Relaxed surfaces of SbAs3Te6 (Cm)

Miller indices refer to the conventional cell with roughly a = 14.4 Å, b = 4.0 Å, c = 10.0 Å, beta = 95.4°. A slab's termination, or an adsorbate's site, needn't be the most stable one. Unless it was free, the lattice is the bulk crystal's, which may come from another functional.

A (100) slab (6 As, 2 Sb and 12 Te atoms), relaxed in r2SCAN with the first 6 atoms held:
20
Lattice="4.0982 0 0 0 10.3815 0 0 0 28.0924" pbc="T T F"
As 0 3.831 12.134
Te 0 9.136 12.062
Te 2.049 2.541 13.434
Te 2.049 6.85 14.659
As 0 5.453 15.858
Te 0 10.154 15.901
Te 0 6.204 7.157
As 2.049 4.827 8.361
Te 2.049 9.482 8.389
As 0 7.892 9.557
Te 0 2.63 9.784
Te 2.049 6.075 10.667
Sb 2.049 0.571 10.921
As 2.049 8.545 17.066
Te 2.049 3.275 17.262
Te 0 6.729 18.152
Sb 0 1.222 18.437
As 2.049 4.474 19.612
Te 2.049 9.801 19.587
Te 0 3.222 20.923

A (010) slab (15 As, 5 Sb and 30 Te atoms), relaxed in r2SCAN with the first 10 atoms held:
50
Lattice="10.3815 0 0 1.3293 15.037 0 0 0 22.4765" pbc="T T F"
Te 7.176 0.608 11.238
Sb 9.152 3.125 11.238
Te 3.659 3.399 11.238
As 4.929 5.702 11.238
Te 10.609 5.659 11.238
As 6.55 9.427 11.238
Te 1.245 9.498 11.238
Te 7.738 11.788 11.238
As 2.503 12.014 11.238
Te 4.196 14.42 11.238
Te 1.147 9.641 6.971
Te 3.642 3.32 7.193
Sb 9.055 3.465 7.159
Te 10.629 5.804 7.234
Te 7.771 11.892 7.15
Te 4.25 14.572 7.241
Te 7.446 0.528 7.359
As 5.099 5.341 7.41
As 6.323 9.857 7.382
As 2.555 11.807 7.382
As 5.958 1.659 9.046
Te 0.41 2.119 8.966
As 1.815 4.57 9.106
Te 3.661 6.848 9.136
Te 7.647 8.228 9.074
Sb 9.761 10.579 9.094
Te 11.353 13.088 9.133
As 5.534 13.439 9.059
Te 7.075 4.255 9.181
Te 4.361 10.871 9.206
Te 7.075 4.255 13.295
Te 3.661 6.848 13.34
Te 4.361 10.871 13.27
Te 11.353 13.088 13.344
As 5.958 1.659 13.431
As 1.815 4.57 13.371
Te 7.647 8.228 13.402
Sb 9.761 10.579 13.382
As 5.534 13.439 13.417
Te 0.41 2.119 13.511
Te 7.446 0.528 15.117
As 5.099 5.341 15.066
As 6.323 9.857 15.095
As 2.555 11.807 15.094
Te 10.629 5.804 15.242
Te 4.25 14.572 15.235
Te 3.642 3.32 15.283
Sb 9.055 3.465 15.318
Te 7.771 11.892 15.326
Te 1.147 9.641 15.506

A (401) slab (12 As, 4 Sb and 24 Te atoms), relaxed in r2SCAN with the first 14 atoms held:
40
Lattice="4.0982 0 0 -2.0491 22.7085 0 0 0 28.3002" pbc="T T F"
As 0 13.053 12.172
As 2.049 16.369 12.288
As 0 0.494 12.632
Sb 0 19.718 12.565
Te 0 15.014 13.925
Te 2.049 4.179 14.014
Te 0 7.708 14.093
Te 2.049 11.504 14.234
Te 2.049 18.389 14.245
Te 0 22.415 14.286
As 0 3.257 15.609
As 2.049 6.573 15.725
Sb 0 9.922 16.002
As 2.049 13.407 16.069
Te 0.001 1.135 7.157
Te 2.049 4.617 7.211
Te 0 8.58 7.467
As 2.049 0.251 8.748
As 0 3.552 8.873
Sb 2.049 6.893 9.046
As 0.001 10.235 9.449
Te 2.049 2.181 10.522
Te 2.049 13.977 10.583
Te 0 17.497 10.66
Te 0 5.594 10.779
Te 2.049 21.292 10.813
Te 2.049 9.361 11.015
Te -0.002 17.188 17.347
Te 0.001 5.22 17.354
Te 2.048 20.573 17.567
Te 2.049 1.639 17.665
Te 2.049 8.598 17.684
Te -0.001 12.637 17.717
As 2.047 16.243 18.872
As -0.001 19.472 19.256
Sb 0 0.093 19.454
As 2.049 3.559 19.479
Te 2.048 18.021 20.75
Te 0 2.831 21.137
Te 0 21.481 21.156

A (201) slab (9 As, 3 Sb and 18 Te atoms), relaxed in r2SCAN with the first 12 atoms held:
30
Lattice="4.0982 0 0 -2.0491 13.3621 0 0 0 30.6026" pbc="T T F"
Te 0 3.645 11.78
Te 2.049 0.333 12.981
Te 2.049 9.99 13.822
As 2.049 2.643 14.265
Te 0 6.56 14.653
Sb 2.049 12.62 15.097
As 0 9.313 15.69
Te 0 2.308 16.066
As 2.049 6.079 16.432
Te 0 11.768 17.062
Te 2.049 8.425 17.621
Te 0 5.113 18.823
Te 2.046 9.075 7.226
Te -0.001 5.183 7.966
As 2.043 11.184 8.718
Te 2.05 1.773 8.796
Sb -0.003 7.844 9.179
As 2.049 4.557 9.839
Te -0.009 10.74 10.454
As 0 1.314 10.56
Te 2.046 7.013 11.182
Te 2.053 1.447 19.693
As 0 7.452 20.072
Te 2.058 11.473 20.338
Sb 2.05 4.083 20.955
As 0.005 0.807 21.605
Te 2.048 7.173 21.869
As 0.007 10.946 22.052
Te 0.002 3.231 22.933
Te 0.005 13.144 23.417
